Relaxed structures: Fm-3m Al(111) on P63/mmc MoTe2(0001)

19 cells of Al(111) on 12 of MoTe2(0001), with [5-3-2] along [1-100]; the film is strained by +0.2% and +0.2% in the plane and +0.0% along its normal. The learned potential PET-MAD placed the film on the substrate, for up to three pairs of terminations. DFT then relaxed up to 6 Å on each side of the interface, with the rest of the substrate held and the rest of the film rigid, and the same atoms of each slab alone.

The interface (Al114Mo48Te96), relaxed in r2SCAN+rVV10:
258
Lattice="0 12.2831 0 -10.6375 -6.1415 0 0 0 53.76" pbc="T T F"
Te -8.87 -5.118 7.19
Te -7.097 -2.047 7.19
Te -3.551 -2.047 7.19
Te -8.87 1.024 7.19
Te -5.324 1.024 7.19
Te -1.778 1.024 7.19
Te -7.097 4.094 7.19
Te -3.551 4.094 7.19
Te -0.005 4.094 7.19
Te -5.324 7.165 7.19
Te -1.778 7.165 7.19
Te -0.005 10.236 7.19
Mo -7.099 -4.094 8.979
Mo -8.871 -1.023 8.979
Mo -5.326 -1.023 8.979
Mo -1.78 -1.023 8.979
Mo -7.099 2.048 8.979
Mo -3.553 2.048 8.979
Mo -0.007 2.048 8.979
Mo -8.871 5.119 8.979
Mo -5.326 5.119 8.979
Mo -1.78 5.119 8.979
Mo -3.553 8.19 8.979
Mo -0.007 8.19 8.979
Te -8.87 -5.118 10.773
Te -7.098 -2.047 10.773
Te -3.552 -2.047 10.773
Te -8.87 1.023 10.773
Te -5.325 1.024 10.773
Te -1.779 1.024 10.773
Te -7.098 4.094 10.773
Te -3.552 4.094 10.773
Te -0.006 4.094 10.773
Te -5.325 7.165 10.773
Te -1.779 7.165 10.773
Te -0.006 10.236 10.773
Te -7.092 -4.094 14.251
Te -8.865 -1.024 14.251
Te -5.319 -1.024 14.251
Te -1.773 -1.024 14.251
Te -7.092 2.047 14.251
Te -3.546 2.047 14.251
Te 0 2.047 14.251
Te -8.865 5.118 14.251
Te -5.319 5.118 14.251
Te -1.773 5.118 14.251
Te -3.546 8.189 14.251
Te 0 8.189 14.251
Mo -8.865 -5.118 16.046
Mo -7.092 -2.047 16.046
Mo -3.546 -2.047 16.046
Mo -8.865 1.024 16.046
Mo -5.319 1.024 16.046
Mo -1.773 1.024 16.046
Mo -7.092 4.094 16.046
Mo -3.546 4.094 16.046
Mo 0 4.094 16.046
Mo -5.319 7.165 16.046
Mo -1.773 7.165 16.046
Mo 0 10.236 16.046
Te -7.092 -4.094 17.842
Te -8.865 -1.024 17.842
Te -5.319 -1.024 17.842
Te -1.773 -1.024 17.842
Te -7.092 2.047 17.842
Te -3.546 2.047 17.842
Te 0 2.047 17.842
Te -8.865 5.118 17.842
Te -5.319 5.118 17.842
Te -1.773 5.118 17.842
Te -3.546 8.189 17.842
Te 0 8.189 17.842
Te -8.865 -5.118 21.371
Te -7.092 -2.047 21.371
Te -3.546 -2.047 21.371
Te -8.865 1.024 21.371
Te -5.319 1.024 21.371
Te -1.773 1.024 21.371
Te -7.092 4.094 21.371
Te -3.546 4.094 21.371
Te 0 4.094 21.371
Te -5.319 7.165 21.371
Te -1.773 7.165 21.371
Te 0 10.236 21.371
Mo -7.092 -4.094 23.166
Mo -8.865 -1.024 23.166
Mo -5.319 -1.024 23.166
Mo -1.773 -1.024 23.166
Mo -7.092 2.047 23.166
Mo -3.546 2.047 23.166
Mo 0 2.047 23.166
Mo -8.865 5.118 23.166
Mo -5.319 5.118 23.166
Mo -1.773 5.118 23.166
Mo -3.546 8.189 23.166
Mo 0 8.189 23.166
Te -8.865 -5.118 24.961
Te -7.092 -2.047 24.961
Te -3.546 -2.047 24.961
Te -8.865 1.024 24.961
Te -5.319 1.024 24.961
Te -1.773 1.024 24.961
Te -7.092 4.094 24.961
Te -3.546 4.094 24.961
Te 0 4.094 24.961
Te -5.319 7.165 24.961
Te -1.773 7.165 24.961
Te 0 10.236 24.961
Te -10.629 -4.096 28.392
Te -8.858 -1.03 28.389
Te -5.307 -1.026 28.386
Te -10.631 2.046 28.394
Te -7.087 2.047 28.386
Te -3.537 2.049 28.388
Te -8.86 5.119 28.393
Te -5.314 5.121 28.393
Te -1.765 5.116 28.396
Te -7.084 8.186 28.392
Te -3.535 8.188 28.397
Te -1.76 11.26 28.393
Mo -10.629 -2.055 30.185
Mo -7.08 -2.049 30.18
Mo -8.855 1.016 30.18
Mo -5.311 1.023 30.175
Mo -1.764 1.023 30.183
Mo -10.626 4.093 30.187
Mo -7.088 4.094 30.181
Mo -3.544 4.093 30.183
Mo -8.857 7.165 30.184
Mo -5.313 7.168 30.186
Mo -1.762 7.162 30.188
Mo -3.532 10.24 30.183
Te -10.628 -4.095 31.985
Te -8.845 -1.029 31.972
Te -5.308 -1.015 31.967
Te -1.766 -1.016 31.982
Te -10.622 2.038 31.979
Te -7.085 2.039 31.965
Te -3.549 2.049 31.971
Te -8.856 5.112 31.983
Te -5.32 5.113 31.979
Te -1.766 5.112 31.98
Te -7.079 8.193 31.981
Te -3.537 8.194 31.98
Al -7.056 1.699 35.045
Al -6.482 -3.155 35.147
Al -8.172 -0.895 35.084
Al -5.367 -0.566 35.057
Al -4.252 2.031 35.078
Al -5.934 4.287 35.138
Al -9.286 -3.479 35.186
Al -2.575 -0.24 35.155
Al -9.86 1.365 35.156
Al -1.456 2.351 35.187
Al -8.739 3.953 35.155
Al -3.137 4.614 35.205
Al -0.336 4.928 35.197
Al -10.415 6.219 35.206
Al -7.607 6.54 35.196
Al -4.808 6.87 35.22
Al -2.016 7.188 35.241
Al -3.69 9.452 35.196
Al -0.902 9.771 35.214
Al -10.598 -4.432 37.525
Al -7.796 -4.103 37.52
Al -9.467 -1.839 37.516
Al -6.681 -1.513 37.492
Al -3.893 -1.194 37.513
Al -8.354 0.738 37.491
Al -5.568 1.059 37.477
Al -2.771 1.383 37.51
Al -10.038 2.994 37.522
Al -7.244 3.311 37.497
Al -4.446 3.635 37.516
Al -1.635 3.968 37.536
Al -8.923 5.58 37.521
Al -6.123 5.903 37.532
Al -0.509 6.555 37.54
Al -5.005 8.504 37.536
Al -2.203 8.821 37.549
Al -1.09 11.405 37.528
Al -3.318 6.229 37.555
Al -9.116 -5.07 39.822
Al -7.996 -2.484 39.822
Al -5.196 -2.161 39.822
Al -9.675 -0.221 39.822
Al -6.876 0.102 39.822
Al -4.077 0.425 39.822
Al -1.277 0.748 39.822
Al -8.556 2.365 39.822
Al -5.756 2.688 39.822
Al -2.957 3.011 39.822
Al -0.158 3.334 39.822
Al -10.235 4.627 39.822
Al -7.436 4.95 39.822
Al -4.636 5.274 39.822
Al -1.837 5.597 39.822
Al -6.316 7.536 39.822
Al -3.517 7.86 39.822
Al -0.718 8.183 39.822
Al -2.397 10.445 39.822
Al -9.302 -3.454 42.119
Al -6.503 -3.131 42.119
Al -8.182 -0.868 42.119
Al -5.383 -0.545 42.119
Al -2.584 -0.221 42.119
Al -9.862 1.395 42.119
Al -7.063 1.718 42.119
Al -4.263 2.041 42.119
Al -1.464 2.365 42.119
Al -8.742 3.981 42.119
Al -5.943 4.304 42.119
Al -3.144 4.627 42.119
Al -0.344 4.95 42.119
Al -10.422 6.243 42.119
Al -7.622 6.567 42.119
Al -4.823 6.89 42.119
Al -2.024 7.213 42.119
Al -3.703 9.476 42.119
Al -0.904 9.799 42.119
Al -10.606 -4.428 44.412
Al -7.807 -4.105 44.412
Al -9.486 -1.842 44.412
Al -6.687 -1.519 44.412
Al -3.888 -1.195 44.412
Al -8.367 0.744 44.412
Al -5.567 1.067 44.412
Al -2.768 1.39 44.412
Al -10.046 3.007 44.412
Al -7.247 3.33 44.412
Al -4.448 3.653 44.412
Al -1.648 3.976 44.412
Al -8.927 5.593 44.412
Al -6.127 5.916 44.412
Al -3.328 6.239 44.412
Al -0.528 6.562 44.412
Al -5.007 8.502 44.412
Al -2.208 8.825 44.412
Al -1.088 11.411 44.412
Al -9.116 -5.08 46.729
Al -7.996 -2.494 46.729
Al -5.197 -2.171 46.729
Al -9.676 -0.231 46.729
Al -6.876 0.092 46.729
Al -4.077 0.415 46.729
Al -1.278 0.738 46.729
Al -8.556 2.355 46.729
Al -5.757 2.678 46.729
Al -2.957 3.001 46.729
Al -0.158 3.324 46.729
Al -10.236 4.617 46.729
Al -7.436 4.941 46.729
Al -4.637 5.264 46.729
Al -1.838 5.587 46.729
Al -6.317 7.526 46.729
Al -3.517 7.85 46.729
Al -0.718 8.173 46.729
Al -2.398 10.435 46.729

The strained slab of Fm-3m Al(111) alone (Al114), relaxed in r2SCAN+rVV10:
114
Lattice="0 12.2831 0 -10.6375 -6.1415 0 0 0 25.6" pbc="T T F"
Al -9.287 -3.486 7.005
Al -6.488 -3.162 7.005
Al -8.167 -0.9 7.005
Al -5.368 -0.577 7.005
Al -2.568 -0.253 7.005
Al -9.847 1.363 7.005
Al -7.047 1.686 7.005
Al -4.248 2.009 7.005
Al -1.449 2.333 7.005
Al -8.727 3.949 7.005
Al -5.928 4.272 7.005
Al -3.128 4.595 7.005
Al -0.329 4.919 7.005
Al -10.407 6.212 7.005
Al -7.607 6.535 7.005
Al -4.808 6.858 7.005
Al -2.009 7.181 7.005
Al -3.688 9.444 7.005
Al -0.889 9.767 7.005
Al -10.597 -4.442 9.354
Al -7.798 -4.119 9.354
Al -9.478 -1.856 9.354
Al -6.678 -1.533 9.354
Al -3.879 -1.21 9.354
Al -8.358 0.729 9.354
Al -5.559 1.053 9.354
Al -2.759 1.376 9.354
Al -10.037 2.992 9.354
Al -7.238 3.315 9.354
Al -4.439 3.639 9.354
Al -1.639 3.962 9.354
Al -8.918 5.578 9.354
Al -6.118 5.901 9.354
Al -3.319 6.225 9.354
Al -0.52 6.548 9.354
Al -4.999 8.487 9.354
Al -2.199 8.81 9.354
Al -1.08 11.396 9.354
Al -9.109 -5.083 11.652
Al -7.989 -2.497 11.652
Al -5.19 -2.174 11.652
Al -9.668 -0.235 11.652
Al -6.869 0.089 11.652
Al -4.07 0.412 11.652
Al -1.27 0.735 11.652
Al -8.549 2.351 11.652
Al -5.75 2.674 11.652
Al -2.95 2.998 11.652
Al -0.151 3.321 11.652
Al -10.228 4.614 11.652
Al -7.429 4.937 11.652
Al -4.63 5.26 11.652
Al -1.83 5.584 11.652
Al -6.309 7.523 11.652
Al -3.51 7.846 11.652
Al -0.711 8.17 11.652
Al -2.39 10.432 11.652
Al -9.295 -3.467 13.949
Al -6.496 -3.144 13.949
Al -8.176 -0.881 13.949
Al -5.376 -0.558 13.949
Al -2.577 -0.235 13.949
Al -9.855 1.381 13.949
Al -7.056 1.705 13.949
Al -4.256 2.028 13.949
Al -1.457 2.351 13.949
Al -8.735 3.967 13.949
Al -5.936 4.291 13.949
Al -3.137 4.614 13.949
Al -0.337 4.937 13.949
Al -10.415 6.23 13.949
Al -7.616 6.553 13.949
Al -4.816 6.877 13.949
Al -2.017 7.2 13.949
Al -3.697 9.463 13.949
Al -0.897 9.786 13.949
Al -10.599 -4.441 16.242
Al -7.8 -4.118 16.242
Al -9.48 -1.855 16.242
Al -6.68 -1.532 16.242
Al -3.881 -1.209 16.242
Al -8.36 0.731 16.242
Al -5.561 1.054 16.242
Al -2.761 1.377 16.242
Al -10.039 2.993 16.242
Al -7.24 3.317 16.242
Al -4.441 3.64 16.242
Al -1.641 3.963 16.242
Al -8.92 5.579 16.242
Al -6.12 5.902 16.242
Al -3.321 6.226 16.242
Al -0.522 6.549 16.242
Al -5.001 8.488 16.242
Al -2.201 8.812 16.242
Al -1.082 11.398 16.242
Al -9.109 -5.093 18.558
Al -7.989 -2.507 18.558
Al -5.19 -2.184 18.558
Al -9.669 -0.245 18.558
Al -6.87 0.079 18.558
Al -4.07 0.402 18.558
Al -1.271 0.725 18.558
Al -8.549 2.341 18.558
Al -5.75 2.665 18.558
Al -2.951 2.988 18.558
Al -0.151 3.311 18.558
Al -10.229 4.604 18.558
Al -7.43 4.927 18.558
Al -4.63 5.25 18.558
Al -1.831 5.574 18.558
Al -6.31 7.513 18.558
Al -3.51 7.836 18.558
Al -0.711 8.16 18.558
Al -2.391 10.422 18.558
